Relaxed structures from a DFT study of Al on Si's site at the Frank partial of interstitial type in Si (Fd-3m)

They can include metastable forms and reference structures, such as a clean host or a free molecule. Learned potentials proposed many of the starting structures, and made any amorphous part.

The defect in the dipole's cell (AlSi623, net moment 1 μB), relaxed in r2SCAN:
624
Lattice="20.0514 -20.3168 -0.0005 20.2121 20.3168 -0.0013 0 0 15.3992" pbc="T T T"
Si 25.354 -12.396 0.018
Si 18.647 -9.76 0.018
Si 14.116 -9.164 0.005
Si 20.896 -9.011 0.037
Si 14.135 -6.772 0.043
Si 25.561 6.793 0.038
Si 18.797 9.019 0.036
Si 25.578 9.185 0.001
Si 21.045 9.771 0.015
Si 14.335 12.397 0.019
Si 25.369 -10.054 0.053
Si 27.653 -9.528 0.094
Si 27.653 -7.149 0.105
Si 20.924 -6.659 0.073
Si 29.924 -6.599 0.099
Si 23.203 -5.97 0.091
Si 16.371 -5.899 0.066
Si 29.944 -4.223 0.128
Si 23.252 -3.593 0.127
Si 16.386 -3.518 0.115
Si 25.538 -2.88 0.148
Si 11.801 -2.812 0.119
Si 18.666 -2.738 0.123
Si 21.038 2.751 0.12
Si 27.863 2.858 0.076
Si 23.316 3.534 0.108
Si 16.452 3.602 0.134
Si 23.328 5.914 0.061
Si 16.494 5.978 0.095
Si 9.776 6.559 0.127
Si 18.773 6.668 0.074
Si 12.041 7.138 0.113
Si 12.038 9.519 0.095
Si 14.321 10.053 0.055
Si 25.479 -0.45 0.212
Si 18.717 -0.366 0.187
Si 20.994 0.378 0.183
Si 14.165 2.893 0.163
Si 9.756 4.163 0.174
Si 27.694 0.379 0.325
Si 14.176 0.472 0.276
Si 11.915 -0.296 0.425
Si 8.298 -1.338 1.474
Si 31.267 1.306 1.529
Si 6.01 -1.135 1.601
Si 33.681 -1.125 1.697
Si 5.95 1.126 1.658
Si 33.582 1.134 1.653
Si 3.84 1.956 1.744
Si 37.801 1.978 1.744
Si 22.082 18.349 1.737
Si 19.737 -19.148 1.758
Si 17.556 -15.997 1.843
Si 6.385 -4.766 1.842
Si 8.504 -3.634 1.841
Si 35.805 -1.944 1.764
Si 31.16 3.632 1.842
Si 33.288 4.772 1.845
Si 22.128 16.008 1.837
Si 19.935 19.158 1.759
Si 24.115 -16.062 1.872
Si 19.751 -15.204 1.859
Si 26.44 -13.253 1.942
Si 13.071 -13.214 1.872
Si 19.751 -12.873 1.9
Si 15.256 -12.235 1.892
Si 21.986 -12.145 1.919
Si 15.271 -9.876 1.927
Si 10.809 -9.572 1.893
Si 17.501 -9.019 1.946
Si 10.856 -7.193 1.889
Si 33.328 -4.737 1.898
Si 35.62 -4.249 1.872
Si 6.359 4.739 1.898
Si 28.839 7.217 1.887
Si 22.194 9.032 1.943
Si 28.886 9.596 1.891
Si 24.421 9.893 1.923
Si 17.704 12.152 1.918
Si 24.43 12.249 1.887
Si 19.938 12.884 1.897
Si 26.613 13.226 1.866
Si 13.249 13.253 1.944
Si 19.934 15.215 1.856
Si 28.739 -10.444 2.024
Si 22.009 -9.81 1.958
Si 24.285 -9.184 1.98
Si 31 -7.504 2.029
Si 24.311 -6.821 2.011
Si 17.522 -6.656 1.986
Si 26.59 -6.204 2.031
Si 12.979 -6.031 1.971
Si 19.785 -5.88 2.003
Si 12.969 -3.594 2.034
Si 19.822 -3.516 2.042
Si 15.231 -2.736 2.047
Si 24.477 2.752 2.039
Si 19.885 3.529 2.042
Si 26.734 3.616 2.024
Si 19.916 5.893 2.002
Si 26.719 6.053 1.967
Si 13.107 6.204 2.042
Si 22.177 6.671 1.982
Si 15.387 6.825 2.017
Si 8.692 7.494 2.037
Si 15.409 9.188 1.982
Si 17.684 9.817 1.958
Si 10.955 10.436 2.023
Si 26.66 -3.798 2.053
Si 28.968 -3.22 2.068
Si 22.113 -2.784 2.056
Si 22.147 -0.408 2.116
Si 17.575 0.421 2.118
Si 17.597 2.798 2.062
Si 10.79 3.155 2.134
Si 13.07 3.798 2.079
Si 15.307 -0.341 2.173
Si 24.422 0.355 2.155
Al 28.823 -0.722 2.253
Si 10.876 0.718 2.425
Si 8.824 -0.068 3.337
Si 5.032 -1.926 3.547
Si 30.853 0.113 3.513
Si 32.511 -1.59 3.644
Si 7.15 1.596 3.578
Si 34.629 1.938 3.564
Si 20.752 -18.343 3.686
Si 2.876 -1.158 3.652
Si 36.831 -1.145 3.676
Si 2.839 1.155 3.668
Si 36.789 1.169 3.653
Si 18.919 18.354 3.686
Si 20.828 -16.001 3.779
Si 23.045 -15.263 3.799
Si 16.459 -15.229 3.772
Si 16.428 -12.906 3.812
Si 23.076 -12.949 3.841
Si 18.642 -12.098 3.828
Si 11.956 -10.227 3.82
Si 9.708 -6.539 3.804
Si 5.181 -4.215 3.757
Si 9.727 -4.149 3.789
Si 32.251 -3.886 3.829
Si 7.442 3.881 3.82
Si 29.972 4.188 3.798
Si 34.501 4.23 3.759
Si 29.989 6.573 3.806
Si 32.124 7.726 3.802
Si 27.74 10.253 3.817
Si 21.05 12.112 3.825
Si 27.784 12.617 3.796
Si 23.262 12.922 3.808
Si 16.614 12.956 3.84
Si 23.225 15.243 3.767
Si 16.642 15.27 3.799
Si 18.857 16.011 3.777
Si 25.356 -12.393 3.868
Si 25.372 -10.05 3.903
Si 18.651 -9.756 3.868
Si 27.657 -9.521 3.945
Si 14.117 -9.162 3.855
Si 20.901 -9.006 3.886
Si 14.136 -6.77 3.892
Si 20.931 -6.653 3.923
Si 23.214 -5.963 3.939
Si 16.372 -5.898 3.915
Si 23.329 5.914 3.91
Si 16.494 5.978 3.945
Si 18.773 6.669 3.923
Si 25.561 6.794 3.888
Si 18.797 9.02 3.886
Si 25.579 9.185 3.85
Si 12.037 9.519 3.946
Si 21.045 9.771 3.865
Si 14.321 10.053 3.905
Si 14.335 12.396 3.869
Si 27.656 -7.139 3.956
Si 29.924 -6.573 3.975
Si 29.94 -4.184 4.001
Si 23.273 -3.583 3.972
Si 16.387 -3.518 3.964
Si 25.573 -2.878 3.987
Si 11.8 -2.812 3.969
Si 18.668 -2.737 3.971
Si 18.72 -0.365 4.034
Si 20.999 0.378 4.029
Si 21.042 2.751 3.969
Si 14.165 2.893 4.013
Si 27.909 2.871 3.978
Si 23.32 3.533 3.956
Si 16.452 3.603 3.984
Si 9.755 4.163 4.024
Si 9.775 6.559 3.978
Si 12.04 7.139 3.964
Si 25.627 -0.451 4.079
Si 14.175 0.472 4.125
Si 11.914 -0.295 4.275
Si 27.931 0.387 4.299
Si 8.296 -1.338 5.324
Si 31.453 1.404 5.404
Si 6.008 -1.135 5.45
Si 33.744 -1.117 5.549
Si 5.948 1.126 5.508
Si 33.724 1.146 5.501
Si 19.737 -19.146 5.605
Si 35.851 -1.953 5.608
Si 3.838 1.956 5.593
Si 37.8 1.98 5.59
Si 22.081 18.351 5.586
Si 19.933 19.159 5.606
Si 24.115 -16.061 5.721
Si 17.556 -15.995 5.692
Si 19.751 -15.203 5.708
Si 13.086 -13.195 5.724
Si 19.753 -12.871 5.749
Si 15.268 -12.225 5.742
Si 10.809 -9.57 5.744
Si 10.857 -7.192 5.739
Si 6.385 -4.765 5.691
Si 35.629 -4.253 5.724
Si 8.503 -3.633 5.69
Si 31.198 3.693 5.705
Si 6.359 4.739 5.748
Si 33.318 4.798 5.7
Si 28.838 7.222 5.741
Si 28.887 9.599 5.742
Si 24.43 12.25 5.736
Si 19.938 12.884 5.746
Si 26.613 13.226 5.716
Si 19.935 15.215 5.705
Si 22.128 16.01 5.686
Si 26.44 -13.252 5.792
Si 21.988 -12.143 5.769
Si 15.276 -9.868 5.777
Si 22.012 -9.807 5.808
Si 24.288 -9.179 5.83
Si 17.505 -9.014 5.796
Si 17.524 -6.652 5.835
Si 12.979 -6.031 5.82
Si 33.335 -4.738 5.754
Si 26.716 6.065 5.822
Si 22.177 6.671 5.831
Si 22.194 9.033 5.792
Si 15.409 9.188 5.832
Si 17.683 9.818 5.807
Si 24.421 9.893 5.772
Si 17.704 12.153 5.768
Si 13.253 13.253 5.796
Si 28.74 -10.441 5.874
Si 31.003 -7.503 5.884
Si 24.314 -6.814 5.862
Si 26.596 -6.196 5.884
Si 19.788 -5.878 5.851
Si 26.64 -3.786 5.916
Si 12.969 -3.594 5.884
Si 19.826 -3.513 5.888
Si 22.12 -2.784 5.9
Si 15.231 -2.737 5.895
Si 22.162 -0.408 5.948
Si 17.597 2.797 5.91
Si 24.48 2.753 5.885
Si 19.886 3.529 5.889
Si 26.729 3.634 5.884
Si 13.069 3.798 5.928
Si 19.916 5.893 5.85
Si 13.106 6.205 5.892
Si 15.386 6.825 5.866
Si 8.692 7.496 5.887
Si 10.956 10.437 5.876
Si 28.918 -3.14 5.961
Si 15.307 -0.342 6.021
Si 17.576 0.421 5.965
Si 24.448 0.354 5.981
Si 10.789 3.155 5.984
Si 28.843 -0.692 6.291
Si 10.873 0.718 6.275
Si 8.821 -0.067 7.187
Si 30.88 0.087 7.223
Si 5.03 -1.925 7.397
Si 7.146 1.596 7.429
Si 34.679 1.947 7.442
Si 20.75 -18.342 7.537
Si 32.545 -1.585 7.466
Si 2.874 -1.158 7.502
Si 36.846 -1.144 7.531
Si 2.837 1.155 7.518
Si 36.825 1.169 7.52
Si 18.931 18.353 7.541
Si 20.827 -16 7.629
Si 23.044 -15.263 7.649
Si 16.47 -15.224 7.625
Si 5.18 -4.214 7.607
Si 9.727 -4.148 7.638
Si 29.963 4.18 7.649
Si 34.515 4.237 7.617
Si 27.784 12.618 7.646
Si 23.224 15.245 7.616
Si 18.861 16.01 7.628
Si 16.433 -12.902 7.664
Si 23.077 -12.949 7.691
Si 25.357 -12.391 7.717
Si 18.645 -12.096 7.679
Si 11.956 -10.228 7.67
Si 18.651 -9.755 7.718
Si 14.117 -9.162 7.705
Si 20.9 -9.007 7.736
Si 14.136 -6.77 7.742
Si 9.707 -6.538 7.654
Si 32.252 -3.874 7.673
Si 7.441 3.881 7.67
Si 29.985 6.568 7.658
Si 25.558 6.799 7.741
Si 32.123 7.725 7.651
Si 18.797 9.02 7.734
Si 25.577 9.189 7.702
Si 21.044 9.772 7.713
Si 27.739 10.255 7.668
Si 21.05 12.113 7.674
Si 14.337 12.396 7.72
Si 23.261 12.924 7.656
Si 16.616 12.955 7.692
Si 16.646 15.269 7.652
Si 25.373 -10.048 7.753
Si 27.658 -9.519 7.795
Si 27.656 -7.136 7.808
Si 20.927 -6.656 7.773
Si 29.92 -6.556 7.818
Si 23.206 -5.968 7.79
Si 16.372 -5.897 7.764
Si 23.253 -3.591 7.826
Si 16.388 -3.517 7.812
Si 25.54 -2.882 7.849
Si 11.8 -2.813 7.818
Si 18.668 -2.737 7.817
Si 21.04 2.75 7.816
Si 27.896 2.836 7.814
Si 23.317 3.531 7.803
Si 16.451 3.602 7.831
Si 23.328 5.914 7.758
Si 16.494 5.978 7.793
Si 9.775 6.56 7.827
Si 18.772 6.669 7.771
Si 12.04 7.138 7.814
Si 12.038 9.519 7.797
Si 14.322 10.052 7.756
Si 29.939 -4.156 7.857
Si 18.723 -0.365 7.877
Si 21.005 0.378 7.867
Si 14.164 2.891 7.861
Si 9.755 4.163 7.874
Si 25.533 -0.459 7.957
Si 14.174 0.471 7.972
Si 11.913 -0.296 8.123
Si 27.789 0.314 8.127
Si 8.294 -1.338 9.174
Si 31.398 1.359 9.202
Si 6.005 -1.135 9.302
Si 33.683 1.15 9.331
Si 33.742 -1.112 9.392
Si 5.944 1.126 9.359
Si 3.832 1.955 9.447
Si 22.085 18.35 9.44
Si 19.75 -19.147 9.465
Si 17.561 -15.994 9.545
Si 6.384 -4.764 9.542
Si 8.503 -3.633 9.54
Si 35.848 -1.948 9.457
Si 37.818 1.981 9.456
Si 31.19 3.657 9.546
Si 33.308 4.787 9.549
Si 22.13 16.009 9.537
Si 19.938 19.159 9.462
Si 24.113 -16.062 9.571
Si 19.755 -15.202 9.56
Si 26.44 -13.252 9.642
Si 13.081 -13.204 9.573
Si 19.754 -12.871 9.6
Si 15.264 -12.229 9.592
Si 21.988 -12.143 9.619
Si 15.274 -9.872 9.627
Si 10.809 -9.571 9.594
Si 17.502 -9.017 9.646
Si 10.856 -7.193 9.588
Si 33.332 -4.734 9.6
Si 35.626 -4.248 9.573
Si 6.358 4.739 9.598
Si 28.836 7.22 9.591
Si 22.192 9.034 9.641
Si 28.885 9.598 9.592
Si 24.417 9.899 9.621
Si 17.707 12.151 9.619
Si 24.428 12.254 9.586
Si 19.94 12.883 9.597
Si 26.612 13.228 9.566
Si 13.252 13.256 9.643
Si 19.938 15.214 9.557
Si 28.739 -10.441 9.723
Si 22.011 -9.808 9.658
Si 24.287 -9.181 9.68
Si 31 -7.493 9.729
Si 24.31 -6.817 9.713
Si 17.521 -6.655 9.685
Si 26.59 -6.2 9.735
Si 12.979 -6.031 9.67
Si 19.784 -5.881 9.701
Si 12.969 -3.595 9.733
Si 19.817 -3.517 9.74
Si 15.231 -2.737 9.744
Si 24.467 2.752 9.737
Si 19.881 3.529 9.736
Si 26.726 3.617 9.726
Si 19.913 5.893 9.699
Si 26.715 6.055 9.666
Si 13.108 6.202 9.741
Si 22.174 6.672 9.678
Si 15.387 6.823 9.716
Si 8.693 7.496 9.737
Si 15.41 9.186 9.681
Si 17.685 9.816 9.658
Si 10.955 10.443 9.722
Si 26.627 -3.791 9.767
Si 28.905 -3.148 9.818
Si 22.105 -2.786 9.754
Si 22.127 -0.409 9.807
Si 17.572 0.421 9.808
Si 17.594 2.797 9.758
Si 10.79 3.154 9.833
Si 13.07 3.796 9.777
Si 15.306 -0.342 9.868
Si 24.392 0.355 9.85
Si 28.818 -0.707 10.114
Si 10.876 0.717 10.124
Si 8.823 -0.068 11.035
Si 30.858 0.078 11.055
Si 5.029 -1.925 11.25
Si 32.532 -1.587 11.303
Si 7.149 1.596 11.276
Si 34.647 1.94 11.28
Si 20.748 -18.344 11.4
Si 2.873 -1.158 11.357
Si 36.839 -1.143 11.383
Si 2.836 1.155 11.375
Si 36.801 1.17 11.365
Si 18.925 18.354 11.392
Si 20.827 -16.001 11.482
Si 23.044 -15.263 11.5
Si 16.464 -15.228 11.475
Si 16.429 -12.906 11.513
Si 23.076 -12.95 11.542
Si 18.642 -12.099 11.529
Si 11.955 -10.231 11.519
Si 9.708 -6.538 11.503
Si 5.18 -4.214 11.458
Si 9.728 -4.148 11.488
Si 32.247 -3.876 11.52
Si 7.442 3.881 11.519
Si 29.961 4.169 11.49
Si 34.508 4.231 11.466
Si 29.986 6.561 11.504
Si 32.121 7.722 11.5
Si 25.575 9.192 11.546
Si 27.738 10.255 11.517
Si 21.05 12.112 11.526
Si 27.784 12.618 11.496
Si 23.261 12.923 11.509
Si 16.616 12.955 11.54
Si 23.224 15.244 11.469
Si 16.646 15.269 11.499
Si 18.86 16.011 11.477
Si 25.356 -12.393 11.568
Si 25.372 -10.05 11.603
Si 18.649 -9.758 11.568
Si 27.657 -9.522 11.644
Si 14.116 -9.164 11.555
Si 20.897 -9.01 11.586
Si 14.135 -6.772 11.592
Si 20.923 -6.659 11.623
Si 23.202 -5.971 11.641
Si 16.369 -5.899 11.614
Si 23.323 5.918 11.606
Si 16.494 5.977 11.644
Si 18.773 6.668 11.623
Si 25.553 6.803 11.581
Si 18.797 9.019 11.586
Si 12.039 9.515 11.64
Si 21.045 9.771 11.565
Si 14.322 10.051 11.603
Si 14.338 12.395 11.567
Si 27.654 -7.139 11.657
Si 29.918 -6.56 11.668
Si 29.934 -4.16 11.711
Si 23.244 -3.594 11.676
Si 16.384 -3.519 11.663
Si 25.53 -2.885 11.699
Si 11.801 -2.813 11.668
Si 18.662 -2.739 11.67
Si 18.703 -0.367 11.727
Si 20.972 0.379 11.718
Si 21.03 2.751 11.665
Si 27.889 2.831 11.66
Si 14.165 2.892 11.712
Si 23.305 3.537 11.651
Si 16.452 3.601 11.683
Si 9.755 4.162 11.723
Si 9.775 6.559 11.676
Si 12.041 7.136 11.66
Si 25.513 -0.462 11.803
Si 14.178 0.471 11.824
Si 11.916 -0.296 11.973
Si 27.774 0.304 11.952
Si 8.298 -1.338 13.023
Si 31.373 1.348 13.047
Si 6.011 -1.135 13.151
Si 33.723 -1.117 13.238
Si 5.952 1.126 13.209
Si 33.659 1.144 13.178
Si 19.724 -19.147 13.319
Si 35.834 -1.948 13.306
Si 3.842 1.956 13.296
Si 37.783 1.977 13.312
Si 22.077 18.351 13.292
Si 19.927 19.158 13.317
Si 24.115 -16.062 13.422
Si 17.553 -15.997 13.396
Si 19.749 -15.205 13.41
Si 13.078 -13.208 13.422
Si 15.261 -12.232 13.441
Si 10.808 -9.572 13.443
Si 10.856 -7.193 13.438
Si 6.385 -4.765 13.392
Si 33.335 -4.74 13.443
Si 35.627 -4.25 13.419
Si 8.504 -3.633 13.39
Si 31.183 3.65 13.392
Si 6.359 4.738 13.447
Si 33.301 4.782 13.397
Si 28.836 7.217 13.436
Si 28.885 9.596 13.44
Si 24.43 12.249 13.437
Si 19.938 12.884 13.447
Si 26.613 13.226 13.416
Si 19.934 15.215 13.407
Si 22.128 16.01 13.388
Si 26.44 -13.254 13.491
Si 19.75 -12.874 13.45
Si 21.985 -12.146 13.469
Si 15.272 -9.874 13.477
Si 22.008 -9.811 13.508
Si 24.284 -9.185 13.53
Si 17.5 -9.019 13.496
Si 17.519 -6.657 13.535
Si 12.979 -6.031 13.52
Si 26.708 6.066 13.504
Si 22.176 6.671 13.532
Si 22.193 9.033 13.493
Si 15.409 9.188 13.531
Si 17.684 9.817 13.508
Si 24.421 9.893 13.472
Si 17.705 12.153 13.469
Si 13.253 13.251 13.489
Si 28.739 -10.445 13.572
Si 31.005 -7.516 13.566
Si 24.307 -6.821 13.562
Si 26.587 -6.206 13.585
Si 19.781 -5.883 13.551
Si 26.621 -3.798 13.614
Si 12.969 -3.595 13.584
Si 19.815 -3.519 13.591
Si 22.102 -2.788 13.605
Si 15.23 -2.737 13.596
Si 22.103 -0.41 13.646
Si 17.596 2.797 13.611
Si 24.455 2.755 13.579
Si 19.883 3.529 13.591
Si 26.707 3.639 13.555
Si 13.07 3.797 13.627
Si 19.915 5.893 13.551
Si 13.107 6.204 13.591
Si 15.387 6.824 13.566
Si 8.692 7.493 13.586
Si 10.957 10.428 13.566
Si 28.897 -3.157 13.669
Si 15.307 -0.342 13.723
Si 17.574 0.421 13.667
Si 24.354 0.357 13.68
Si 10.791 3.155 13.683
Si 28.786 -0.707 13.945
Si 10.878 0.717 13.974
Si 8.826 -0.069 14.886
Si 30.824 0.056 14.898
Si 5.032 -1.926 15.098
Si 32.509 -1.6 15.15
Si 7.152 1.596 15.128
Si 34.593 1.928 15.148
Si 20.752 -18.344 15.239
Si 2.877 -1.158 15.203
Si 36.817 -1.146 15.238
Si 2.839 1.154 15.219
Si 36.762 1.167 15.227
Si 18.909 18.355 15.246
Si 20.827 -16.002 15.33
Si 23.044 -15.264 15.349
Si 16.457 -15.233 15.325
Si 5.181 -4.215 15.307
Si 9.728 -4.149 15.338
Si 29.953 4.169 15.332
Si 34.498 4.225 15.316
Si 32.119 7.721 15.348
Si 27.784 12.617 15.345
Si 23.225 15.243 15.317
Si 16.642 15.271 15.35
Si 18.856 16.012 15.328
Si 23.075 -12.951 15.391
Si 16.425 -12.91 15.363
Si 18.638 -12.101 15.378
Si 11.955 -10.231 15.369
Si 9.707 -6.539 15.353
Si 32.248 -3.893 15.361
Si 7.443 3.881 15.369
Si 29.985 6.56 15.352
Si 27.739 10.253 15.366
Si 21.05 12.112 15.375
Si 23.262 12.922 15.357
Si 16.613 12.957 15.391
